Relaxed structures: R-3c LaAlO3(01-12) on R-3m SnSb2Te4(0001)

3 cells of LaAlO3(01-12) on 5 of SnSb2Te4(0001), with [2-201] along [10-10]; the film is strained by −0.7% and −4.5% in the plane and +2.3% along its normal. The learned potential PET-MAD placed the film on the substrate, for up to three pairs of terminations. DFT then relaxed up to 6 Å on each side of the interface, with the rest of the substrate held and the rest of the film rigid, and the same atoms of each slab alone.

The interface (30 Al, 30 La, 90 O, 20 Sb, 10 Sn and 40 Te atoms), relaxed in r2SCAN+rVV10:
220
Lattice="0 7.5049 0 -10.8323 -3.7524 0 0 0 60.48" pbc="T T F"
Te -8.664 -2.498 6.721
Te -10.831 1.255 6.721
Te -6.498 1.255 6.721
Te -2.165 1.255 6.721
Te -4.331 5.007 6.721
Sb -10.828 -3.746 8.386
Sb -8.662 0.007 8.386
Sb -4.329 0.007 8.386
Sb -6.495 3.759 8.386
Sb -2.162 3.759 8.386
Te -6.501 -1.249 10.369
Te -8.668 2.504 10.369
Te -4.335 2.504 10.369
Te -0.002 2.504 10.369
Te -2.168 6.256 10.369
Sn -8.666 -2.502 12.242
Sn -6.499 1.251 12.242
Sn -2.167 1.251 12.242
Sn -4.333 5.003 12.242
Sn 0 5.003 12.242
Te -8.666 0 14.123
Te -4.333 0 14.123
Te 0 0 14.123
Te -6.499 3.752 14.123
Te -2.167 3.752 14.123
Sb -6.499 -1.251 16.098
Sb -8.666 2.502 16.098
Sb -4.333 2.502 16.098
Sb 0 2.502 16.098
Sb -2.167 6.254 16.098
Te -8.666 -2.502 17.756
Te -6.499 1.251 17.756
Te -2.167 1.251 17.756
Te -4.333 5.003 17.756
Te 0 5.003 17.756
Te -8.666 0 20.832
Te -4.333 0 20.832
Te 0 0 20.832
Te -6.499 3.752 20.832
Te -2.167 3.752 20.832
Sb -6.499 -1.251 22.49
Sb -8.666 2.502 22.49
Sb -4.333 2.502 22.49
Sb 0 2.502 22.49
Sb -2.167 6.254 22.49
Te -8.666 -2.502 24.465
Te -6.499 1.251 24.465
Te -2.167 1.251 24.465
Te -4.333 5.003 24.465
Te 0 5.003 24.465
Sn -8.666 0 26.346
Sn -4.333 0 26.346
Sn 0 0 26.346
Sn -6.499 3.752 26.346
Sn -2.167 3.752 26.346
Te -6.561 -1.261 28.217
Te -4.337 2.476 28.173
Te -2.103 6.237 28.174
Te -8.647 2.522 28.315
Te -0.02 2.528 28.28
Sb -8.656 -2.408 30.13
Sb -6.365 1.356 30.122
Sb -0.03 4.956 30.243
Sb -4.218 5.205 30.169
Sb -2.331 1.058 30.371
Te -6.384 3.885 31.658
Te -2.286 3.736 31.779
Te -8.602 0.123 31.85
Te -0.126 0.009 31.973
Te -4.374 0.045 32.348
O -4.655 0.721 34.254
O -8.116 4.214 34.484
O -0.79 4.191 34.462
La -2.29 5.796 34.611
La -9.728 -1.593 34.672
La -6.386 2.39 34.672
O -2.498 0.268 36.057
Al -4.347 0.383 36.13
O -4.321 5.961 36.159
O -9.702 0.248 36.27
O -6.138 4.048 36.292
Al -0.695 4.072 36.292
Al -7.994 4.159 36.326
O -6.199 0.463 36.366
O -7.985 2.216 36.395
O -0.729 2.198 36.371
O -4.37 2.3 36.395
O -9.827 -3.298 36.492
O -7.96 -1.47 36.487
Al -4.362 4.151 36.523
O -2.561 4.189 36.459
O -0.728 6.029 36.474
Al -7.97 0.368 36.586
Al -0.786 0.38 36.561
La -6.158 -1.475 38.237
O -4.251 0.312 38.22
La -2.576 2.274 38.226
La -9.782 -1.512 38.349
La -6.151 2.244 38.311
La -9.783 2.262 38.257
O -7.878 4.089 38.29
O -0.646 4.079 38.28
O -4.443 4.216 38.334
La -2.555 5.989 38.309
O -8.029 0.431 38.376
O -0.892 0.425 38.356
O -6.145 0.251 40.123
O -9.775 4.003 40.116
O -2.548 4 40.114
O -8.076 -1.496 40.193
Al -4.345 0.382 40.225
O -4.468 2.256 40.158
Al -7.962 4.137 40.227
Al -0.744 4.136 40.228
O -0.867 6.005 40.182
Al -7.956 0.379 40.26
Al -0.75 0.376 40.255
O -9.768 0.505 40.332
O -2.547 0.505 40.332
O -7.85 2.259 40.308
O -0.628 2.259 40.308
Al -4.352 4.135 40.252
O -6.158 4.257 40.332
O -4.239 6.011 40.308
La -9.768 -1.476 42.175
La -6.147 -1.499 42.159
O -7.873 0.317 42.166
O -0.651 0.317 42.166
O -4.435 0.458 42.166
La -9.758 2.253 42.159
La -6.157 2.277 42.175
La -2.537 2.253 42.159
O -4.262 4.069 42.166
O -8.045 4.211 42.166
O -0.824 4.211 42.166
La -2.546 6.029 42.175
O -4.456 -1.484 44.026
O -9.76 0.272 44
O -2.538 0.272 44
O -8.067 2.268 44.026
O -0.845 2.268 44.026
O -6.149 4.025 44
Al -7.955 0.391 44.099
Al -4.345 0.391 44.099
Al -0.734 0.391 44.099
Al -7.955 4.144 44.099
Al -4.344 4.144 44.099
Al -0.734 4.144 44.099
O -9.762 -3.24 44.197
O -7.843 -1.486 44.173
O -6.151 0.512 44.197
O -4.232 2.266 44.173
O -2.54 4.264 44.197
O -0.621 6.018 44.173
La -9.751 -1.492 46.024
La -6.15 -1.469 46.04
O -4.255 0.324 46.032
O -8.039 0.466 46.031
O -0.817 0.466 46.031
La -9.761 2.284 46.04
La -6.14 2.261 46.024
La -2.539 2.284 46.04
O -7.866 4.077 46.032
O -0.644 4.077 46.032
O -4.428 4.218 46.031
La -2.53 6.013 46.024
O -8.06 -1.477 47.891
O -6.142 0.279 47.865
O -4.449 2.275 47.891
O -9.753 4.032 47.865
O -2.531 4.032 47.865
O -0.838 6.028 47.891
Al -7.948 0.398 47.965
Al -4.338 0.398 47.964
Al -0.727 0.398 47.965
O -7.836 2.273 48.038
O -0.615 2.273 48.038
Al -7.948 4.151 47.964
Al -4.338 4.151 47.965
Al -0.727 4.151 47.964
O -4.225 6.026 48.038
O -9.755 0.519 48.062
O -2.533 0.519 48.062
O -6.144 4.272 48.062
O -7.842 0.327 49.839
O -0.621 0.327 49.839
O -4.231 4.08 49.839
La -9.748 -1.463 49.87
O -4.436 0.469 49.931
La -6.138 2.289 49.87
O -8.047 4.222 49.931
O -0.826 4.222 49.931
La -2.527 6.042 49.87
La -6.122 -1.499 49.956
La -9.733 2.253 49.956
La -2.511 2.253 49.956
Al -7.923 0.387 51.63
Al -0.701 0.387 51.63
Al -4.312 4.139 51.63
O -9.719 0.325 51.74
O -2.497 0.325 51.74
O -7.943 2.243 51.735
O -0.722 2.243 51.735
O -6.108 4.077 51.74
O -4.332 5.996 51.735
O -7.968 -1.427 51.902
O -4.357 2.326 51.902
O -0.746 6.078 51.902
O -9.802 -3.245 52.01
Al -4.359 0.439 51.984
O -6.191 0.507 52.01
Al -7.97 4.191 51.984
Al -0.748 4.191 51.984
O -2.581 4.26 52.01
La -9.867 -1.338 53.53
La -6.256 2.415 53.53
La -2.645 6.167 53.53
O -4.113 0.196 53.809
O -7.724 3.948 53.809
O -0.502 3.948 53.809

The strained slab of R-3c LaAlO3(01-12) alone (30 Al, 30 La and 90 O atoms), relaxed in r2SCAN+rVV10:
150
Lattice="0 7.5049 0 -10.8323 -3.7524 0 0 0 33.6" pbc="T T F"
O -4.59 0.572 7.074
O -8.2 4.324 7.074
O -0.979 4.325 7.074
La -9.681 -1.62 7.365
La -6.071 2.133 7.365
La -2.46 5.885 7.365
O -9.703 0.276 8.848
O -2.481 0.276 8.849
O -6.092 4.028 8.849
Al -4.325 0.341 8.892
Al -7.936 4.094 8.892
Al -0.715 4.094 8.892
O -7.912 2.19 8.984
O -0.691 2.19 8.983
O -4.301 5.943 8.984
O -9.792 -3.34 9.164
O -7.966 -1.481 9.154
O -6.181 0.413 9.164
O -4.356 2.271 9.154
O -2.57 4.165 9.164
O -0.745 6.024 9.153
Al -7.975 0.371 9.257
Al -0.754 0.37 9.257
Al -4.364 4.123 9.257
La -6.164 -1.495 10.926
La -9.775 2.258 10.926
La -2.553 2.258 10.926
La -9.763 -1.53 11.021
O -4.224 0.302 10.95
O -8.075 0.435 11.047
O -0.854 0.435 11.047
La -6.152 2.223 11.021
O -7.835 4.054 10.95
O -0.613 4.054 10.95
O -4.465 4.187 11.047
La -2.542 5.975 11.021
O -6.146 0.238 12.799
O -9.757 3.99 12.799
O -2.535 3.99 12.799
O -8.07 -1.511 12.869
Al -4.337 0.368 12.914
O -4.46 2.242 12.869
Al -7.947 4.121 12.914
Al -0.726 4.121 12.914
O -0.849 5.994 12.869
Al -7.955 0.367 12.95
Al -0.734 0.367 12.95
O -9.758 0.491 13.029
O -2.536 0.491 13.029
O -7.839 2.245 13.005
O -0.618 2.245 13.005
Al -4.344 4.119 12.95
O -6.147 4.244 13.029
O -4.228 5.998 13.005
La -9.757 -1.489 14.872
La -6.136 -1.513 14.856
O -7.862 0.303 14.864
O -0.64 0.303 14.864
O -4.424 0.445 14.863
La -9.747 2.24 14.856
La -2.526 2.24 14.856
La -6.146 2.263 14.872
O -4.251 4.056 14.864
O -8.035 4.197 14.863
O -0.813 4.197 14.863
La -2.535 6.015 14.872
O -4.445 -1.498 16.723
O -9.749 0.259 16.697
O -2.527 0.259 16.697
O -8.056 2.255 16.723
O -0.834 2.255 16.723
O -6.138 4.011 16.697
Al -7.944 0.377 16.796
Al -4.334 0.377 16.797
Al -0.723 0.377 16.796
Al -7.944 4.13 16.797
Al -4.334 4.13 16.796
Al -0.723 4.13 16.797
O -9.751 -3.254 16.894
O -7.832 -1.5 16.87
O -6.14 0.498 16.894
O -4.221 2.252 16.87
O -2.529 4.251 16.894
O -0.611 6.005 16.87
La -9.74 -1.505 18.721
La -6.139 -1.482 18.737
O -4.244 0.31 18.729
O -8.028 0.452 18.729
O -0.806 0.452 18.729
La -6.13 2.247 18.721
La -9.75 2.27 18.737
La -2.528 2.27 18.737
O -7.855 4.063 18.729
O -0.634 4.063 18.729
O -4.417 4.204 18.729
La -2.519 5.999 18.721
O -8.049 -1.491 20.588
O -6.131 0.266 20.562
O -4.438 2.262 20.588
O -9.742 4.018 20.562
O -2.52 4.018 20.562
O -0.827 6.014 20.588
Al -7.938 0.385 20.662
Al -4.327 0.385 20.661
Al -0.716 0.385 20.662
O -7.825 2.259 20.735
O -0.604 2.259 20.735
Al -7.938 4.137 20.661
Al -4.327 4.137 20.662
Al -0.716 4.137 20.661
O -4.215 6.012 20.735
O -9.744 0.505 20.759
O -2.522 0.505 20.759
O -6.133 4.258 20.759
O -7.831 0.314 22.536
O -0.61 0.314 22.536
O -4.22 4.066 22.536
La -9.738 -1.477 22.567
O -4.426 0.456 22.628
La -6.127 2.275 22.567
O -8.036 4.208 22.628
O -0.815 4.208 22.628
La -2.516 6.028 22.567
La -6.111 -1.513 22.653
La -9.722 2.24 22.653
La -2.501 2.24 22.653
Al -7.912 0.373 24.327
Al -0.69 0.373 24.327
Al -4.301 4.126 24.327
O -9.708 0.311 24.437
O -2.486 0.311 24.437
O -7.933 2.23 24.432
O -0.711 2.23 24.432
O -6.097 4.063 24.437
O -4.322 5.982 24.432
O -7.957 -1.441 24.599
O -4.346 2.312 24.599
O -0.735 6.064 24.599
O -9.791 -3.259 24.707
Al -4.348 0.425 24.681
O -6.181 0.494 24.707
Al -7.959 4.177 24.681
O -2.57 4.246 24.707
Al -0.737 4.177 24.681
La -9.856 -1.351 26.227
La -6.245 2.401 26.227
La -2.635 6.154 26.227
O -4.102 0.182 26.506
O -7.713 3.935 26.506
O -0.492 3.935 26.506
